Relaxed crystal structures

MoO3 (R-3c), relaxed in r2SCAN:
{"group": "R-3c", "cell": {"a": 5.181, "c": 13.133}, "sites": [["Mo", "6b", 0, 0, 0], ["O", "18e", 0.4219, 0, 0.25]]}

Re3B (R-3c), relaxed in r2SCAN:
{"group": "R-3c", "cell": {"a": 5.102, "c": 13.653}, "sites": [["B", "6b", 0, 0, 0], ["Re", "18e", 0.3139, 0, 0.25]]}

PoO3 (R-3c), relaxed in r2SCAN:
{"group": "R-3c", "cell": {"a": 5.191, "c": 13.943}, "sites": [["Po", "6b", 0, 0, 0], ["O", "18e", 0.35, 0, 0.25]]}

NpO3 (R-3c), relaxed in r2SCAN:
{"group": "R-3c", "cell": {"a": 5.734, "c": 14.201}, "sites": [["Np", "6b", 0, 0, 0], ["O", "18e", 0.4548, 0, 0.25]]}

PuO3 (C2/c), relaxed in r2SCAN:
{"group": "C2/c", "cell": {"a": 9.479, "b": 5.764, "c": 5.781, "beta": 121.94}, "sites": [["Pu", "4c", 0.25, 0.25, 0], ["O", "4e", 0, 0.6769, 0.25], ["O", "8f", 0.2102, 0.081, 0.2269]]}

Ta3O (R-3c), relaxed in r2SCAN:
{"group": "R-3c", "cell": {"a": 5.246, "c": 14.822}, "sites": [["O", "6b", 0, 0, 0], ["Ta", "18e", 0.3192, 0, 0.25]]}

Ir3B (R-3c), relaxed in r2SCAN:
{"group": "R-3c", "cell": {"a": 4.847, "c": 15.195}, "sites": [["B", "6b", 0, 0, 0], ["Ir", "18e", 0.3145, 0, 0.25]]}

Os3B (R-3c), relaxed in r2SCAN:
{"group": "R-3c", "cell": {"a": 5.025, "c": 13.777}, "sites": [["B", "6b", 0, 0, 0], ["Os", "18e", 0.3084, 0, 0.25]]}
